Relaxed structures: R-3m RbHoO2(10-14) on Pn-3m Cu2O(110)

3 cells of RbHoO2(10-14) on 3 of Cu2O(110), with [20-2-1] along [1-11]; the film is strained by +0.5% and −3.4% in the plane and +1.5% along its normal. The learned potential PET-MAD placed the film on the substrate, for up to three pairs of terminations. DFT then relaxed up to 6 Å on each side of the interface, with the rest of the substrate held and the rest of the film rigid, and the same atoms of each slab alone.

The interface (96 Cu, 24 Ho, 96 O and 24 Rb atoms), relaxed in r2SCAN+rVV10:
240
Lattice="4.2398 5.996 0 -8.4796 5.996 0 0 0 57.6" pbc="T T F"
Cu -2.422 3.002 7.24
Cu 1.818 3.002 7.24
Cu -2.422 8.998 7.24
O -4.191 3.002 7.893
O 0.049 3.002 7.893
O -6.235 6.001 7.923
O -1.995 6.001 7.923
O 2.245 6.001 7.923
O -4.191 8.998 7.893
Cu -0.877 1.411 8.051
Cu -5.115 4.595 8.055
Cu -0.875 4.595 8.055
Cu -5.117 7.407 8.051
Cu -0.877 7.407 8.051
Cu -5.115 10.591 8.055
Cu -7.337 6.001 9.369
Cu -3.097 6.001 9.369
Cu 1.143 6.001 9.369
Cu -3.316 2.997 9.556
Cu 0.923 2.997 9.556
Cu -3.316 8.993 9.556
Cu -1 1.518 10.912
O -2.087 3.004 10.936
Cu -5.236 4.486 10.907
Cu -0.996 4.486 10.907
O -8.429 6.001 10.869
O -4.189 6.001 10.869
O 0.05 6.001 10.869
Cu -5.24 7.514 10.912
Cu -1 7.514 10.912
O -6.327 9 10.936
O -2.087 9 10.936
Cu -5.236 10.482 10.907
Cu -3.18 2.998 12.391
Cu 1.06 2.998 12.391
Cu -7.42 5.996 12.391
Cu -3.18 5.996 12.391
Cu 1.06 5.996 12.391
Cu -3.18 8.994 12.391
Cu -1.06 1.499 13.89
O -4.24 2.998 13.89
O 0 2.998 13.89
Cu -5.3 4.497 13.89
Cu -1.06 4.497 13.89
Cu 3.18 4.497 13.89
O -6.36 5.996 13.89
O -2.12 5.996 13.89
O 2.12 5.996 13.89
Cu -5.3 7.495 13.89
Cu -1.06 7.495 13.89
O -4.24 8.994 13.89
Cu -3.18 2.998 15.389
Cu 1.06 2.998 15.389
Cu -7.42 5.996 15.389
Cu -3.18 5.996 15.389
Cu 1.06 5.996 15.389
Cu -3.18 8.994 15.389
O 0 0 16.888
Cu -1.06 1.499 16.888
O -2.12 2.998 16.888
O 2.12 2.998 16.888
Cu -5.3 4.497 16.888
Cu -1.06 4.497 16.888
Cu 3.18 4.497 16.888
O -4.24 5.996 16.888
O 0 5.996 16.888
Cu -5.3 7.495 16.888
Cu -1.06 7.495 16.888
O -2.12 8.994 16.888
Cu -3.18 2.998 18.387
Cu 1.06 2.998 18.387
Cu -7.42 5.996 18.387
Cu -3.18 5.996 18.387
Cu 1.06 5.996 18.387
Cu -3.18 8.994 18.387
Cu -1.06 1.499 19.886
O -4.24 2.998 19.886
O 0 2.998 19.886
Cu -5.3 4.497 19.886
Cu -1.06 4.497 19.886
Cu 3.18 4.497 19.886
O -6.36 5.996 19.886
O -2.12 5.996 19.886
O 2.12 5.996 19.886
Cu -5.3 7.495 19.886
Cu -1.06 7.495 19.886
O -4.24 8.994 19.886
Cu -3.18 2.998 21.385
Cu 1.06 2.998 21.385
Cu -7.42 5.996 21.385
Cu -3.18 5.996 21.385
Cu 1.06 5.996 21.385
Cu -3.18 8.994 21.385
O 0 0 22.884
Cu -1.06 1.499 22.884
O -2.12 2.998 22.884
O 2.12 2.998 22.884
Cu -5.3 4.497 22.884
Cu -1.06 4.497 22.884
Cu 3.18 4.497 22.884
O -4.24 5.996 22.884
O 0 5.996 22.884
Cu -5.3 7.495 22.884
Cu -1.06 7.495 22.884
O -2.12 8.994 22.884
Cu -3.18 2.998 24.383
Cu 1.06 2.998 24.383
Cu -7.42 5.996 24.383
Cu -3.18 5.996 24.383
Cu 1.06 5.996 24.383
Cu -3.18 8.994 24.383
Cu -0.995 4.489 25.815
O -2.004 6.023 25.77
Cu -5.339 7.444 25.833
Cu -0.96 7.547 25.782
O -4.294 8.954 25.835
Cu -1.011 1.507 25.885
O 0.063 2.992 25.926
Cu -5.256 4.504 25.854
O -6.407 5.95 25.904
O 2.16 6.014 25.852
Cu -5.306 10.482 25.851
O -4.128 3.046 25.952
Cu -3.231 6.035 27.147
Cu 0.994 6.002 27.273
Cu -3.256 9.04 27.349
Cu -7.568 5.978 27.356
Cu -3.251 2.949 27.605
Cu 0.95 2.93 27.55
Cu -1.209 7.545 28.415
Cu -1.441 4.492 28.507
Cu 2.985 4.365 28.572
Cu -5.409 4.564 28.618
O -0.244 5.963 28.607
O -4.364 6.078 28.602
Cu -1.214 1.536 28.805
O 3.998 5.938 28.813
Cu -5.518 7.498 28.785
O -2.174 9.062 28.804
O 1.883 2.934 29.152
O -2.302 2.984 29.209
Cu 0.648 4.534 29.661
Cu -2.865 6.19 29.729
Cu -7.181 5.879 29.966
Rb 0.387 7.247 31.137
O -2.326 6.207 31.487
Rb -2.509 9.059 31.457
O 0.44 4.293 31.56
Ho -1.83 3.971 31.671
Rb 3.143 5.13 31.651
Ho 1.129 2.188 31.76
O -6.868 5.876 31.845
O -5.166 8.207 31.774
Ho -4.617 6.102 31.854
O -1.14 1.876 32.021
O -4.05 3.903 32.044
O -1.805 4.032 33.91
O 1.046 2.038 33.958
O -4.643 6.035 34.009
Ho -1.232 1.853 34.247
Rb 0.875 4.909 34.224
Rb -1.878 6.88 34.153
Ho -4.056 3.817 34.26
Ho -6.901 5.838 34.306
Rb -4.743 8.861 34.331
O 3.603 5.664 34.563
O 0.77 7.659 34.574
O -2.077 9.679 34.569
O -1.219 1.852 36.554
O -4.046 3.851 36.554
O -6.872 5.849 36.554
Rb 1.457 2.662 36.841
Rb -1.369 4.661 36.841
Ho 3.58 5.658 36.841
Rb -4.196 6.659 36.841
Ho 0.753 7.656 36.841
Ho -2.074 9.655 36.841
O 1.309 5.465 37.127
O -1.517 7.463 37.127
O -4.344 9.462 37.127
O 3.562 5.616 39.133
O 0.736 7.615 39.133
O -2.091 9.613 39.133
Rb -0.828 2.429 39.42
Rb -3.654 4.428 39.42
Ho 1.295 5.424 39.42
Rb -6.481 6.426 39.42
Ho -1.532 7.423 39.42
Ho -4.358 9.422 39.42
O 1.851 3.233 39.706
O -0.975 5.231 39.706
O -3.802 7.23 39.706
O 1.277 5.383 41.712
O -1.549 7.381 41.712
O -4.375 9.38 41.712
Ho 1.837 3.193 41.999
Ho -0.99 5.191 41.999
Rb 3.954 6.193 41.999
Ho -3.817 7.19 41.999
Rb 1.127 8.191 41.999
Rb -1.699 10.19 41.999
O -0.434 2.999 42.285
O -3.26 4.998 42.285
O -6.087 6.997 42.285
O 1.819 3.151 44.292
O -1.007 5.15 44.292
O -3.834 7.148 44.292
Ho -0.448 2.959 44.578
Ho -3.275 4.958 44.578
Rb 1.669 5.96 44.578
Ho -6.101 6.957 44.578
Rb -1.158 7.958 44.578
Rb -3.984 9.957 44.578
O 0.108 0.768 44.864
O -2.718 2.766 44.864
O -5.545 4.765 44.864
O -0.457 2.958 46.87
O -3.283 4.957 46.87
O -6.11 6.955 46.87
Ho 0.14 0.802 47.205
Ho -2.686 2.801 47.205
Rb 2.199 3.715 47.234
Ho -5.513 4.799 47.205
Rb -0.628 5.713 47.234
Rb -3.454 7.712 47.234
O 2.09 6.558 47.464
O -0.736 8.556 47.464
O -3.563 10.555 47.464
O 0.093 0.735 49.497
O -2.734 2.733 49.497
O -5.56 4.732 49.497
Ho 2.024 6.465 49.637
Ho -0.802 8.463 49.637
Ho -3.629 10.462 49.637
O 2.646 4.346 49.94
O -0.18 6.344 49.94
O -3.007 8.343 49.94
Rb -0.069 3.504 50.304
Rb -2.896 5.502 50.304
Rb -5.722 7.501 50.304

The strained slab of R-3m RbHoO2(10-14) alone (24 Ho, 48 O and 24 Rb atoms), relaxed in r2SCAN+rVV10:
96
Lattice="4.2398 5.996 0 -8.4796 5.996 0 0 0 33.6" pbc="T T F"
Rb 3.201 5.118 7.36
Rb 0.375 7.116 7.356
Rb -2.452 9.115 7.353
O 0.47 4.253 7.658
O -2.357 6.252 7.658
O -5.183 8.251 7.658
Ho 1.098 2.144 7.956
Ho -1.728 4.143 7.957
Ho -4.555 6.141 7.957
O -1.196 1.897 8.078
O -4.023 3.895 8.078
O -6.849 5.894 8.078
O 1.033 2.051 10.096
O -1.794 4.05 10.096
O -4.62 6.049 10.096
Rb 0.926 4.901 10.343
Rb -1.9 6.9 10.343
Rb -4.727 8.898 10.343
Ho -1.251 1.819 10.354
Ho -4.078 3.818 10.354
Ho -6.904 5.816 10.354
O 3.588 5.666 10.656
O 0.762 7.665 10.656
O -2.065 9.663 10.656
O -1.224 1.847 12.65
O -4.051 3.846 12.65
O -6.877 5.844 12.65
Rb 1.452 2.657 12.937
Rb -1.374 4.656 12.937
Ho 3.575 5.653 12.937
Rb -4.201 6.654 12.937
Ho 0.748 7.651 12.937
Ho -2.079 9.65 12.937
O 1.304 5.46 13.223
O -1.522 7.458 13.223
O -4.349 9.457 13.223
O 3.557 5.611 15.229
O 0.731 7.61 15.229
O -2.096 9.608 15.229
Rb -0.833 2.424 15.516
Rb -3.659 4.423 15.516
Ho 1.29 5.42 15.516
Rb -6.486 6.421 15.516
Ho -1.537 7.418 15.516
Ho -4.363 9.417 15.516
O 1.846 3.228 15.802
O -0.98 5.226 15.802
O -3.807 7.225 15.802
O 1.272 5.378 17.809
O -1.554 7.377 17.809
O -4.381 9.375 17.809
Ho 1.831 3.188 18.095
Ho -0.995 5.186 18.095
Rb 3.949 6.188 18.095
Ho -3.822 7.185 18.095
Rb 1.122 8.187 18.095
Rb -1.704 10.185 18.095
O -0.439 2.995 18.381
O -3.265 4.993 18.381
O -6.092 6.992 18.381
O 1.814 3.146 20.388
O -1.012 5.145 20.388
O -3.839 7.143 20.388
Ho -0.453 2.954 20.674
Ho -3.28 4.953 20.674
Rb 1.664 5.955 20.674
Ho -6.106 6.952 20.674
Rb -1.163 7.953 20.674
Rb -3.989 9.952 20.674
O 0.103 0.763 20.961
O -2.723 2.761 20.961
O -5.55 4.76 20.961
O -0.462 2.953 22.966
O -3.288 4.952 22.966
O -6.115 6.951 22.966
Ho 0.135 0.797 23.301
Ho -2.691 2.796 23.301
Rb 2.194 3.71 23.331
Ho -5.518 4.795 23.301
Rb -0.633 5.708 23.331
Rb -3.459 7.707 23.331
O 2.085 6.553 23.561
O -0.741 8.552 23.561
O -3.568 10.55 23.561
O 0.088 0.73 25.593
O -2.739 2.728 25.593
O -5.565 4.727 25.593
Ho 2.019 6.46 25.733
Ho -0.807 8.459 25.733
Ho -3.634 10.457 25.733
O 2.641 4.341 26.036
O -0.185 6.339 26.036
O -3.012 8.338 26.036
Rb -0.074 3.499 26.4
Rb -2.901 5.497 26.4
Rb -5.727 7.496 26.4
